Relaxed point defects in MgScAlO4 (R3m)

Each is one defect in a periodic cell, named by the atoms that it adds and removes. Nearby atoms may have rearranged, and its site needn't be the most stable one. Unless it was free, the lattice is the bulk crystal's, which may come from another functional.

O in place of one Mg atom (Al9Mg8O37Sc9, charge -4), loosely relaxed in r2SCAN:
63
Lattice="-1.6203 4.6773 -8.2719 -3.2405 3.7418 8.2719 4.8608 8.4192 0" pbc="T T T"
O 0.158 7.156 -6.026
Al -0.267 9.082 -5.987
Al 1.656 12.164 -5.971
O -1.63 4.761 -5.887
O 1.742 10.283 -5.774
Al -1.613 6.59 -5.73
O -0.048 9.172 -4.17
O 1.569 12.219 -4.11
O -0.027 3.683 -4.02
O -1.512 6.521 -3.96
O 1.636 6.522 -3.995
Sc 1.639 10.241 -3.321
Sc -1.617 10.219 -3.099
Sc -1.632 4.623 -3.026
Sc 0.022 7.425 -2.883
Sc -0.025 13.02 -2.919
O -1.646 8.376 -2.056
O 0.051 11.1 -2.057
O 3.028 11.235 -2.075
O 1.599 8.447 -1.983
O 1.599 14.012 -2.03
O 0.019 5.519 -1.937
O 0.008 1.88 -0.414
Mg -1.587 2.821 -0.086
Mg -1.683 8.367 -0.122
Mg 0.067 11.175 -0.084
Mg 1.673 8.427 -0.007
Mg -3.19 11.116 0.017
Mg -1.583 14.007 0.018
Mg 1.545 14.111 -0.04
Mg -0.001 5.542 0.068
O -1.752 4.688 0.427
O -0.018 7.503 0.419
O 1.722 4.62 0.516
O 3.166 7.385 0.532
O -1.485 10.185 0.465
O 0.007 13.03 0.51
O -3.142 7.451 0.619
O 1.678 10.304 0.555
O -0.143 3.509 1.807
Al -1.551 4.552 2.335
O -0.007 5.755 2.284
Al 0.012 7.491 2.336
O 1.581 8.378 2.27
O -0.013 11.185 2.347
O -3.229 5.539 2.357
Al -3.255 7.445 2.384
Al -1.527 10.183 2.391
Al 1.498 10.172 2.427
Al 0.057 13.052 2.43
O -1.564 8.377 2.473
O 2.977 10.974 2.766
O -1.579 4.683 4.201
O 0.067 7.45 4.213
O 1.354 10.06 4.276
O 0.071 12.986 4.288
Sc -1.718 2.741 5.004
Sc -1.606 8.341 5.169
Sc 0.001 11.162 5.395
Sc -3.23 5.507 5.824
O 1.693 11.928 6.139
O -1.414 6.568 6.256
O -0.042 9.244 6.35

O in place of one Mg atom (Al9Mg8O37Sc9, charge +1, atomic moments summing to 0.9 μB), loosely relaxed in r2SCAN:
63
Lattice="-1.6203 4.6773 -8.2719 -3.2405 3.7418 8.2719 4.8608 8.4192 0" pbc="T T T"
O -0.115 7.408 -6.025
O -1.623 4.735 -5.878
Al -0.009 9.33 -5.884
Al 1.638 12.18 -5.861
O 1.618 10.263 -5.775
Al -1.624 6.497 -5.644
O -0.015 3.82 -4.035
O 1.521 6.582 -4.037
O -0.031 9.268 -4.039
O 3.286 9.357 -3.997
O 1.67 12.197 -4.015
O -1.636 6.589 -3.879
Sc 1.619 10.303 -3.089
Sc 0.006 13.116 -3.102
Sc -1.615 10.296 -3.04
Sc -1.628 4.676 -2.89
Sc -3.185 7.482 -2.839
Sc 0.001 7.51 -2.842
O 1.661 8.439 -1.992
O 0.007 11.24 -2.04
O 3.24 11.224 -1.994
O 0.014 5.613 -1.906
O -1.614 8.474 -1.9
O 1.586 14.022 -1.934
O -0.036 0.313 -0.35
Mg -3.176 11.22 -0.053
Mg 0.009 11.236 -0.076
Mg 1.647 8.438 -0.029
Mg 3.175 11.206 -0.027
Mg 1.595 14.018 0.031
O 0.004 1.663 0.117
Mg 0.012 5.624 0.063
Mg -1.6 8.445 0.066
O -1.625 4.65 0.538
O 1.648 4.659 0.532
O -1.58 10.328 0.541
O -3.142 7.424 0.571
O 3.101 7.397 0.631
O 0.039 7.511 0.556
O 1.58 10.293 0.566
O -0.014 13.071 0.578
O -1.515 2.735 2.26
Al -1.604 4.654 2.399
O -3.231 5.612 2.448
O -0.003 5.611 2.383
Al -3.261 7.526 2.372
Al 0.003 7.508 2.401
O -1.615 8.449 2.373
Al -1.644 10.293 2.381
Al 1.635 10.304 2.422
Al -0.003 13.089 2.42
O 1.614 8.466 2.519
O -0.009 11.213 2.504
O -0.037 7.486 4.24
O -1.631 4.593 4.256
O 1.707 10.421 4.291
Sc -3.23 5.73 5.126
Sc -0.086 11.206 5.125
Sc -1.625 8.439 5.294
O 0.01 9.402 6.232
O -1.62 6.566 6.252
O 1.617 12.375 6.477
Mg 0.026 9.364 8.215

O in place of one Mg atom (Al9Mg8O37Sc9, charge -1, atomic moments summing to 0.9 μB), loosely relaxed in r2SCAN:
63
Lattice="-1.6203 4.6773 -8.2719 -3.2405 3.7418 8.2719 4.8608 8.4192 0" pbc="T T T"
O -0.038 7.446 -5.912
Al -0.009 9.333 -5.889
Al 1.628 12.164 -5.927
O -1.621 4.704 -5.801
O 1.609 10.245 -5.834
Al -1.636 6.52 -5.748
O 1.608 12.15 -4.052
O 0.001 3.741 -4.033
O -1.624 6.579 -3.953
O 1.587 6.583 -4.006
O -0.047 9.319 -4.036
O 3.214 9.341 -4.028
Sc 1.605 10.28 -3.08
Sc -0.001 13.092 -3.058
Sc -1.63 4.663 -3.034
Sc -1.627 10.284 -2.986
Sc -3.267 7.493 -2.913
Sc -0.006 7.489 -2.917
O -0.004 5.593 -1.956
O 1.605 8.448 -1.967
O 0.004 11.222 -1.987
O 3.233 11.214 -2.002
O 1.607 13.996 -1.977
O -1.627 8.444 -1.932
Mg 3.137 11.239 -0.064
Mg -0.004 5.62 0.032
Mg -1.661 8.444 0.027
Mg 1.65 8.421 -0.001
Mg -3.206 11.188 -0.039
Mg -0.006 11.227 -0.019
Mg 1.58 14.044 -0.013
O 1.631 4.639 0.523
O -1.649 4.659 0.524
O -0.008 7.518 0.53
O 1.592 10.292 0.549
O -0.014 13.082 0.546
O -0.077 1.964 0.586
O -3.119 7.395 0.621
O 3.131 7.412 0.587
O -1.594 10.311 0.565
O -0.003 5.611 2.315
O -1.599 2.79 2.359
Al -1.626 4.669 2.39
O -3.255 5.571 2.436
Al -3.258 7.486 2.39
Al -0.004 7.497 2.383
O 1.596 8.444 2.428
O -1.609 8.451 2.438
Al -1.622 10.3 2.424
Al 1.615 10.291 2.41
O 0.001 11.22 2.405
Al -0.012 13.08 2.403
O -1.573 4.665 4.229
O -0.006 7.445 4.232
O 1.636 10.299 4.248
Sc -3.242 5.583 5.224
Sc -1.625 8.418 5.234
Sc 0.006 11.238 5.313
O 1.604 12.175 6.145
O -1.627 6.563 6.276
O -0.001 9.328 6.268
O -2.685 4.605 8.159
Mg 0.008 9.374 8.242

O in place of one Mg atom (Al9Mg8O37Sc9, charge -3, atomic moments summing to 0.9 μB), loosely relaxed in r2SCAN:
63
Lattice="-1.6203 4.6773 -8.2719 -3.2405 3.7418 8.2719 4.8608 8.4192 0" pbc="T T T"
Al 0.018 9.285 -5.898
Al 1.646 12.183 -5.95
O -1.621 4.764 -5.85
Al -1.587 6.605 -5.768
O 1.649 10.252 -5.784
O 0.149 7.446 -5.721
O 1.579 12.196 -4.093
O -0.017 3.703 -4.02
O 1.686 6.541 -3.966
O -1.545 6.557 -3.984
O -0.046 9.344 -4.039
O 3.256 9.286 -3.986
Sc -3.29 7.472 -3.22
Sc 1.624 10.286 -3.158
Sc -1.624 4.671 -3.05
Sc 0.028 7.47 -2.958
Sc -1.609 10.271 -2.966
Sc 0.003 13.057 -2.942
O 3.098 11.297 -2.072
O 0.018 5.565 -1.953
O -1.625 8.396 -2.008
O 1.602 8.448 -1.954
O 1.62 14.028 -2.023
O 0.038 11.182 -1.946
O -0.014 1.417 -0.715
Mg -1.679 8.377 -0.06
Mg 3.28 11.14 -0.137
Mg 1.655 8.401 0.03
Mg 0.01 11.194 0.034
Mg -1.593 14.013 -0.017
Mg 1.564 14.087 -0.038
Mg -0.009 5.5 0.064
O -1.745 4.643 0.525
O 1.715 4.625 0.546
O -0.029 7.46 0.504
O -0.005 13.069 0.548
O -3.132 7.426 0.634
O 3.163 7.378 0.563
O -1.631 10.234 0.553
O 1.67 10.295 0.569
O -0.066 2.744 0.996
O -0.001 5.566 2.285
O 1.589 8.405 2.306
O -0.001 11.203 2.343
Al -1.666 4.65 2.384
O -3.281 5.579 2.416
Al 0.011 7.441 2.369
Al -3.265 7.475 2.389
Al 1.582 10.247 2.427
Al -1.575 10.254 2.441
Al 0.016 13.07 2.434
O -1.575 8.41 2.503
O -1.774 2.808 2.722
O 0.076 7.411 4.211
O 1.475 10.129 4.247
O -1.587 4.788 4.255
Sc -1.601 8.376 5.162
Sc 0.017 11.181 5.397
Sc -3.228 5.548 5.527
O 1.695 11.97 6.083
O -1.494 6.643 6.276
O -0.007 9.271 6.316
Mg -1.697 6.428 8.223

O in place of one Sc atom (Al9Mg9O37Sc8, charge +1), loosely relaxed in r2SCAN:
63
Lattice="-1.6203 4.6773 -8.2719 -3.2405 3.7418 8.2719 4.8608 8.4192 0" pbc="T T T"
Mg 0.007 7.481 -8.252
O 0.018 7.481 -5.959
O -1.613 4.679 -5.905
Al -1.602 6.54 -5.866
Al 0.003 9.342 -5.9
O 1.625 10.266 -5.882
Al 1.634 12.166 -5.909
O 1.618 6.547 -4.05
O -1.619 6.696 -4.072
O -0.048 9.344 -4.053
O 1.507 12.09 -4.116
O 3.263 9.415 -4.015
Sc 1.533 10.268 -3.164
Sc -0.057 13.026 -3.159
Sc -3.186 7.528 -3.097
Sc -0.035 7.424 -3.016
Sc -1.631 10.286 -2.922
O -1.919 4.492 -2.413
O -1.645 8.404 -1.96
O 1.646 8.465 -2.02
O -0.005 11.217 -2.022
O 0.156 5.701 -1.892
O 3.045 11.575 -1.888
O 1.839 13.629 -1.872
Mg 1.624 8.427 -0.055
Mg 0.014 11.231 -0.058
Mg 0.03 5.628 0.038
Mg -1.618 8.425 0.013
Mg -1.632 2.839 0.155
Mg -3.214 5.583 0.16
O -0.015 1.864 0.517
O 1.65 4.683 0.526
O -3.25 7.472 0.514
O 0.021 7.505 0.525
O 3.24 7.48 0.521
O -1.584 10.308 0.512
O 1.612 10.287 0.531
O -0.005 13.086 0.529
O -1.571 4.701 0.562
O -1.633 2.822 2.348
O -3.234 5.594 2.338
O 0.014 5.62 2.35
O -1.612 8.434 2.318
Al -1.595 4.694 2.405
Al -3.236 7.499 2.404
Al -0.007 7.49 2.372
O 1.605 8.431 2.388
Al -1.606 10.297 2.377
Al 1.618 10.29 2.401
O 0.022 11.235 2.426
Al 0.002 13.09 2.4
O -1.617 4.688 4.237
O -3.111 7.407 4.198
O -0.027 7.445 4.22
O 1.686 10.272 4.26
Sc -3.191 5.655 5.2
Sc -1.686 8.418 5.252
Sc 0.011 11.23 5.258
O -1.641 6.538 6.317
O 0.056 9.352 6.252
O 1.64 12.172 6.265
Mg 0.011 9.349 8.216
Mg 1.624 12.16 8.231

O in place of one Sc atom (Al9Mg9O37Sc8, charge -1), loosely relaxed in r2SCAN:
63
Lattice="-1.6203 4.6773 -8.2719 -3.2405 3.7418 8.2719 4.8608 8.4192 0" pbc="T T T"
Mg -0.004 7.504 -8.246
O 1.632 10.271 -5.971
O -1.637 4.684 -5.889
Al -1.625 6.55 -5.869
O 0.042 7.528 -5.946
Al 0.005 9.386 -5.891
Al 1.624 12.159 -5.853
O -1.617 6.789 -4.123
O 3.236 9.327 -4.058
O -0.023 9.407 -4.057
O 1.485 12.059 -4.064
O 1.582 6.516 -4.035
Sc -0.012 13.015 -3.151
Sc -3.189 7.526 -3.115
Sc -0.055 7.547 -3.13
Sc -1.642 10.305 -2.955
Sc 1.669 10.338 -2.978
O -1.607 4.978 -2.183
O 1.569 8.333 -2
O -1.624 8.488 -1.984
O -0.022 11.258 -1.972
O -0.308 5.713 -1.896
O -2.81 5.746 -1.848
O 3.223 10.786 -1.821
Mg 1.608 8.422 -0.05
Mg -1.645 8.425 -0.021
Mg 4.848 8.434 -0.009
Mg -0.007 11.22 -0.02
Mg 3.22 11.191 0.038
Mg -3.209 5.614 0.133
Mg -0.051 5.622 0.097
O 1.598 4.713 0.496
O -0.015 7.506 0.523
O 3.221 7.501 0.535
O -1.621 10.295 0.51
O 1.578 10.266 0.548
O 0.006 13.084 0.496
O 0.011 1.878 0.566
O -1.618 4.633 0.578
O -3.257 7.501 0.554
O -3.264 5.595 2.314
O -0.013 5.634 2.333
O -1.627 8.439 2.343
O -1.679 2.799 2.365
Al -1.639 4.67 2.417
Al -3.269 7.494 2.436
Al -0.026 7.499 2.376
O 1.585 8.418 2.397
Al -1.628 10.293 2.38
Al 1.594 10.277 2.396
O -0.015 11.212 2.376
Al -0.01 13.082 2.388
O -1.621 4.711 4.232
O -3.114 7.377 4.217
O -0.047 7.49 4.228
O 1.635 10.258 4.256
Sc -1.699 8.369 5.208
Sc -3.31 5.647 5.322
Sc -0.008 11.205 5.311
O -1.636 6.578 6.336
O -0.009 9.33 6.281
O 1.661 12.07 6.294
Mg 0.003 9.362 8.256

O in place of one Sc atom (Al9Mg9O37Sc8, charge -3), loosely relaxed in r2SCAN:
63
Lattice="-1.6203 4.6773 -8.2719 -3.2405 3.7418 8.2719 4.8608 8.4192 0" pbc="T T T"
O 0.021 7.455 -6.001
O 1.61 10.252 -5.961
O -1.643 4.659 -5.923
Al -1.633 6.531 -5.881
Al 0.001 9.313 -5.87
Al 1.611 12.136 -5.865
O 1.601 6.547 -4.098
O -1.644 6.788 -4.142
O -0.016 9.313 -4.056
O 3.229 9.32 -4.091
O 1.463 12.05 -4.093
Sc -3.23 7.405 -3.009
Sc -0.085 7.394 -2.964
Sc -1.629 10.252 -3.04
Sc 1.655 10.329 -3.002
Sc 0.095 13.093 -2.996
O 1.601 8.403 -2.004
O -1.675 8.505 -1.973
O -0.027 11.202 -1.976
O 3.217 10.917 -1.88
O 1.313 14.195 -1.876
O 0.638 5.771 -1.748
O -0.877 5.894 -1.738
Mg 1.616 8.387 -0.054
Mg -1.623 8.373 -0.041
Mg -0.022 11.199 -0.032
Mg 3.216 11.183 0.008
Mg 1.621 14.014 -0.005
Mg -0.045 5.584 0.091
O 0 1.838 0.524
O 1.609 4.644 0.548
O -0.005 7.482 0.542
O 3.236 7.451 0.505
O -1.628 10.243 0.492
O 1.573 10.25 0.499
O -0.034 13.065 0.496
O -1.654 4.621 0.568
O -3.236 7.482 0.553
O -1.677 2.763 2.28
O -3.284 5.581 2.295
O -0.022 5.589 2.326
O 1.614 8.412 2.298
O -0.024 11.204 2.295
Al -1.668 4.632 2.407
Al -3.27 7.467 2.416
Al 0.011 7.474 2.377
O -1.609 8.412 2.36
Al -1.632 10.274 2.357
Al 1.592 10.262 2.358
Al -0.026 13.072 2.36
O -1.661 4.669 4.207
O -3.13 7.381 4.188
O 0.034 7.453 4.188
O 1.583 10.279 4.175
Sc -1.609 8.345 5.093
Sc -3.313 5.657 5.304
Sc -0.024 11.209 5.284
O -0.023 9.325 6.238
O -1.603 6.546 6.287
O 1.593 12.144 6.278
Mg -0.034 9.324 8.199
Mg 1.617 12.13 8.233
Mg -1.628 6.527 8.254

O in place of one Sc atom (Al9Mg9O37Sc8, charge -2, atomic moments summing to 0.9 μB), loosely relaxed in r2SCAN:
63
Lattice="-1.6203 4.6773 -8.2719 -3.2405 3.7418 8.2719 4.8608 8.4192 0" pbc="T T T"
O 0.031 7.471 -5.959
O 1.62 10.256 -5.962
O -1.634 4.656 -5.936
Al -1.634 6.521 -5.889
Al 0.022 9.33 -5.89
Al 1.617 12.139 -5.864
O 1.591 6.539 -4.082
O -1.636 6.737 -4.138
O -0.014 9.348 -4.073
O 3.224 9.317 -4.073
O 1.468 12.056 -4.087
Sc -0.063 7.51 -3.148
Sc -3.237 7.409 -3.021
Sc -1.63 10.272 -3.012
Sc 1.668 10.346 -2.99
Sc 0.097 13.086 -2.989
O 1.566 8.348 -2.008
O -1.639 8.478 -1.992
O -0.021 11.201 -1.97
O 3.231 10.932 -1.882
O 1.357 14.178 -1.883
O 0.31 5.565 -1.78
O -0.964 6.052 -1.683
Mg 1.62 8.394 -0.05
Mg -1.617 8.387 -0.047
Mg -0.016 11.203 -0.021
Mg 3.219 11.175 0.011
Mg 1.61 14.014 0.009
Mg 0.005 16.813 -0.023
Mg -0.038 5.563 0.189
O 0.015 1.852 0.528
O 1.625 4.651 0.529
O -0.002 7.467 0.522
O 3.239 7.455 0.503
O -1.63 10.249 0.493
O 1.578 10.252 0.505
O -0.024 13.063 0.506
O -1.656 4.616 0.562
O -3.219 7.483 0.552
O -1.674 2.765 2.301
O -3.279 5.576 2.307
O -0.01 5.583 2.316
O 1.612 8.407 2.294
O -0.022 11.2 2.314
Al -1.669 4.63 2.414
Al -3.263 7.464 2.412
Al 0.022 7.473 2.367
O -1.589 8.416 2.378
Al -1.623 10.275 2.353
Al 1.595 10.257 2.365
Al -0.022 13.07 2.372
O -1.638 4.666 4.215
O -3.127 7.392 4.187
O 0.047 7.435 4.18
O 1.584 10.269 4.19
Sc -1.562 8.333 5.033
Sc -3.304 5.656 5.292
Sc -0.013 11.206 5.302
O -0.067 9.321 6.245
O -1.601 6.563 6.271
O 1.601 12.137 6.283
Mg -1.62 6.534 8.237
Mg -0.009 9.328 8.208

O in place of one Sc atom (Al9Mg9O37Sc8, charge -4, atomic moments summing to 0.9 μB), loosely relaxed in r2SCAN:
63
Lattice="-1.6203 4.6773 -8.2719 -3.2405 3.7418 8.2719 4.8608 8.4192 0" pbc="T T T"
O 0.07 7.506 -5.996
O 1.627 10.311 -5.997
O -1.605 4.684 -5.904
Al -1.584 6.556 -5.89
Al 0.047 9.363 -5.874
Al 1.643 12.172 -5.848
O -1.553 6.761 -4.136
O 0.075 9.363 -4.066
O 3.23 9.374 -4.097
O 1.469 12.07 -4.077
Sc -1.601 10.298 -3.171
Sc -3.171 7.474 -3.096
Sc 0.011 7.456 -3
Sc 1.735 10.453 -2.819
Sc 0.202 13.109 -2.818
O 1.666 8.434 -1.966
O -1.593 8.456 -2.003
O 0.282 5.772 -1.919
O 3.49 10.814 -1.869
O -0.235 11.082 -1.945
O 1.395 14.449 -1.868
O 1.484 12.084 -1.397
Mg 0.028 5.627 -0.055
Mg 3.196 11.247 -0.057
Mg 1.618 13.98 -0.055
Mg 3.238 5.645 -0.011
Mg -1.599 8.435 -0.043
Mg 1.648 8.399 -0.011
Mg 0.066 11.262 -0.02
O 0.03 1.877 0.539
O -1.565 4.707 0.515
O 1.622 4.688 0.519
O -3.218 7.503 0.539
O 0.013 7.476 0.519
O 3.294 7.513 0.509
O 1.623 10.242 0.545
O -1.577 10.312 0.496
O -0.039 13.12 0.546
O -1.631 2.819 2.295
Al -1.605 4.683 2.35
O -3.232 5.594 2.295
O 1.643 8.411 2.275
O -1.564 8.466 2.277
O 0.035 11.243 2.315
O 0.032 5.629 2.384
Al -3.214 7.508 2.383
Al 0.033 7.517 2.398
Al -1.577 10.313 2.357
Al 1.636 10.271 2.377
Al -0.007 13.116 2.377
O -1.603 4.684 4.149
O -3.021 7.431 4.137
O 0.049 7.541 4.207
O -1.568 10.318 4.177
O 1.634 10.266 4.175
Sc -3.211 5.673 5.178
Sc -1.636 8.439 5.272
Sc 0.046 11.249 5.285
O 1.656 12.177 6.211
O -1.571 6.549 6.269
O 0.039 9.382 6.306
Mg -3.205 3.76 8.166
Mg -1.593 6.555 8.23

O in place of one Al atom (Al8Mg9O37Sc9, charge +1, atomic moments summing to 1.7 μB), loosely relaxed in r2SCAN:
63
Lattice="-1.6203 4.6773 -8.2719 -3.2405 3.7418 8.2719 4.8608 8.4192 0" pbc="T T T"
O -1.625 4.717 -5.93
O 0.022 7.485 -5.863
Al 0.02 9.361 -5.919
Al 1.619 12.167 -5.874
Al -1.54 6.548 -5.833
O 1.611 10.292 -5.819
O -0.061 9.345 -4.052
O -0.018 3.753 -4.03
O 1.617 6.533 -4.028
O -1.685 6.556 -4.005
O 3.272 9.332 -4.043
O 1.659 12.188 -4.031
Sc 1.615 10.278 -3.133
Sc -0.003 13.082 -3.08
Sc -1.611 4.669 -2.958
Sc -0.005 7.479 -3.026
Sc -1.545 10.309 -2.934
Sc -3.248 7.373 -2.722
O 0.009 5.62 -1.96
O -1.616 8.433 -1.964
O 1.62 8.443 -2.025
O 0.024 11.206 -2.002
O 3.231 11.189 -1.994
O 1.599 13.949 -1.888
Mg 1.648 8.467 -0.063
Mg 0.109 5.693 0.046
Mg -1.607 8.446 0.007
Mg 0.012 11.215 -0.019
Mg 3.238 11.208 -0.035
Mg -0.033 0.045 0.051
O -1.599 4.737 0.132
Mg 1.529 14.075 0.139
O 1.686 4.636 0.482
O 3.211 7.478 0.542
O -3.245 7.564 0.467
O 0.039 7.586 0.508
O -1.617 10.306 0.521
O -0.07 13.053 0.514
O -0.025 1.926 0.584
O 1.656 10.309 0.597
O 0.206 5.74 2.181
O -3.46 5.753 2.241
O -1.613 2.895 2.341
Al -3.255 7.508 2.376
Al 0.006 7.507 2.378
O -1.625 8.431 2.371
Al -1.619 10.292 2.385
Al 1.544 10.294 2.443
O -0.02 11.222 2.403
Al -0.024 13.112 2.372
O 1.62 8.458 2.474
O -1.599 4.293 2.828
O -1.612 4.431 4.205
O -0.024 7.435 4.235
O 1.692 10.347 4.268
Sc -1.627 8.403 5.244
Sc -3.314 5.637 5.271
Sc -0.001 11.225 5.263
O -1.635 6.462 6.243
O 0.015 9.346 6.239
O 1.61 12.197 6.33
Mg -1.621 6.527 8.226
Mg 0.009 9.359 8.198

O in place of one Al atom (Al8Mg9O37Sc9, charge -1), loosely relaxed in r2SCAN:
63
Lattice="-1.6203 4.6773 -8.2719 -3.2405 3.7418 8.2719 4.8608 8.4192 0" pbc="T T T"
Mg 1.599 10.281 -8.245
O -1.58 4.646 -5.929
Al -1.582 6.508 -5.869
O 0.028 7.462 -5.934
Al 0.033 9.342 -5.871
O 1.656 10.276 -5.941
Al 1.631 12.158 -5.878
O 0.011 3.718 -4.029
O -1.478 6.489 -4.015
O 1.609 6.534 -3.993
O 0.084 9.286 -4.021
O 3.266 9.37 -4.039
O 1.641 12.139 -4.046
Sc -1.644 10.264 -3.207
Sc -1.6 4.661 -2.966
Sc 1.634 10.289 -2.963
Sc -0.013 13.082 -3.026
Sc 0.013 7.467 -2.906
O -1.632 8.413 -2.063
O 1.615 14.048 -2.076
O 0.001 11.218 -2.019
O 1.65 8.431 -1.929
O 3.226 11.254 -1.88
O -0.023 5.567 -1.847
Mg 1.446 14.156 -0.182
Mg -1.628 8.442 -0.108
Mg -0.018 11.21 -0.06
Mg 0.001 0.017 -0.009
Mg 1.623 8.429 0.034
Mg -3.21 11.207 -0.004
Mg 3.222 11.213 0.125
Mg 0.005 5.636 0.195
O 0.021 1.881 0.511
O 1.633 4.635 0.512
O -1.831 4.783 0.497
O -3.217 7.519 0.516
O -0.031 7.542 0.499
O 3.251 7.484 0.532
O -1.602 10.271 0.527
O 1.583 10.304 0.535
O -0.002 13.072 0.506
O -2.17 4.884 2.02
O -3.356 5.688 2.275
O 0.28 5.759 2.374
Al 0.021 7.498 2.395
Al -3.191 7.57 2.4
O -1.602 8.441 2.378
O 1.626 8.408 2.356
Al -1.615 10.283 2.412
Al 1.621 10.258 2.402
O -0.018 11.21 2.377
Al -0.052 13.029 2.393
O -1.592 2.461 2.487
O 1.512 10.257 4.243
O -1.688 4.72 4.339
O -0.031 7.551 4.25
Sc -1.61 2.817 4.957
Sc -1.618 8.411 5.346
Sc 0.007 11.22 5.306
Sc -3.197 5.581 5.356
O -1.582 6.551 6.309
O 0.012 9.35 6.339
O 1.616 12.116 6.304

O in place of one Al atom (Al8Mg9O37Sc9, charge -3), loosely relaxed in r2SCAN:
63
Lattice="-1.6203 4.6773 -8.2719 -3.2405 3.7418 8.2719 4.8608 8.4192 0" pbc="T T T"
Mg 1.637 10.288 -8.221
O -1.622 4.68 -5.934
O -0.002 7.466 -5.854
O 1.603 10.306 -5.868
Al -1.612 6.505 -5.799
Al 0.001 9.354 -5.847
Al 1.637 12.175 -5.821
O 1.661 6.577 -4.011
O 3.111 9.206 -3.999
O -0.005 9.343 -4.003
O 1.659 12.191 -3.977
O -0.031 3.916 -3.922
O -1.483 6.439 -3.923
Sc 0.023 7.486 -2.953
Sc -1.69 10.252 -3.018
Sc 1.602 10.289 -2.987
Sc -0.012 13.088 -2.978
Sc -1.579 4.706 -2.665
O -1.628 8.388 -1.994
O 3.239 11.094 -2.013
O 1.504 14.103 -2.007
O 0.209 5.733 -1.878
O 1.601 8.45 -1.89
O 0.01 11.234 -1.919
O -1.379 4.816 -0.424
Mg -4.843 8.433 -0.003
Mg -1.653 8.417 -0.049
Mg 3.247 11.185 -0.037
Mg 1.586 14.065 -0.03
Mg 1.624 8.441 0.056
Mg 0.006 11.232 0.068
Mg 0.166 5.71 0.192
O 1.71 4.598 0.539
O 3.243 7.486 0.543
O -0.028 7.603 0.537
O -1.654 10.272 0.533
O -0.007 1.89 0.571
O -3.228 7.477 0.573
O 1.64 10.278 0.564
O -0.007 13.125 0.563
O -2.09 4.41 0.871
O 0.251 5.759 2.259
O -0.021 11.218 2.29
Al -0.001 7.487 2.425
O -1.637 8.431 2.424
O 1.621 8.402 2.394
Al -1.626 10.29 2.426
Al 1.609 10.267 2.433
Al -0.03 13.105 2.432
Al -3.277 7.519 2.473
O -1.616 2.427 2.688
O -3.57 5.811 2.683
O -1.59 4.697 4.338
O -0.009 7.489 4.269
O 1.42 10.253 4.273
Sc -1.639 2.797 4.959
Sc -3.258 5.602 4.961
Sc -1.609 8.441 5.312
Sc -0.003 11.227 5.428
O -1.65 6.563 6.279
O 1.621 12.163 6.286
O 0.011 9.327 6.38
Mg -1.641 6.524 8.226

O in place of one Al atom (Al8Mg9O37Sc9, charge -5), loosely relaxed in r2SCAN:
63
Lattice="-1.6203 4.6773 -8.2719 -3.2405 3.7418 8.2719 4.8608 8.4192 0" pbc="T T T"
Mg 1.61 10.327 -8.219
O -1.563 4.71 -5.977
O 0.01 7.483 -5.884
Al 0.023 9.403 -5.871
O 1.564 10.371 -5.858
Al -1.532 6.488 -5.778
Al 1.657 12.213 -5.832
O 1.652 6.571 -4.021
O -0.007 9.346 -4.029
O 1.71 12.25 -3.983
O 0.021 4.006 -3.882
O -1.377 6.435 -3.878
Sc -3.218 7.45 -3.344
Sc 1.668 10.311 -3.122
Sc -1.667 10.268 -3.026
Sc 0.03 13.139 -3.041
Sc 0.069 7.51 -2.938
Sc -1.525 4.741 -2.514
O 3.265 11.07 -2.051
O -1.596 8.409 -1.999
O 0.039 11.251 -1.987
O 1.5 14.145 -2.016
O 1.644 8.481 -1.942
O 0.311 5.796 -1.827
O -1.503 4.737 -0.413
Mg 1.554 2.805 -0.066
Mg -1.663 8.372 -0.066
Mg -4.808 8.448 0.001
Mg 1.637 8.396 0.011
Mg -0.032 11.202 0.026
Mg 3.143 11.323 0.084
Mg 1.673 13.882 0.134
Mg 0.054 5.65 0.168
O 1.607 10.202 0.437
O 1.678 4.622 0.52
O 3.278 7.519 0.519
O -0.023 7.572 0.507
O -1.738 10.23 0.457
O -0.087 13.123 0.484
O -0.053 1.943 0.572
O -3.204 7.4 0.576
O 1.915 12.302 1.701
O 0.2 5.75 2.247
O -0.152 11.11 2.204
Al 1.651 10.553 2.303
Al 0.315 12.939 2.32
Al 0.047 7.513 2.397
O -1.623 8.435 2.387
O 1.64 8.416 2.372
Al -1.661 10.27 2.405
Al -3.252 7.586 2.493
O -1.52 2.21 2.809
O -3.68 5.982 2.794
O 0.004 7.505 4.243
O 1.413 10.335 4.217
O -0.059 12.883 4.189
O -1.574 4.704 4.338
Sc -3.254 5.649 4.932
Sc -1.567 8.477 5.329
Sc 0.047 11.256 5.418
O -1.624 6.583 6.27
O 1.653 12.191 6.292
O 0.049 9.356 6.365
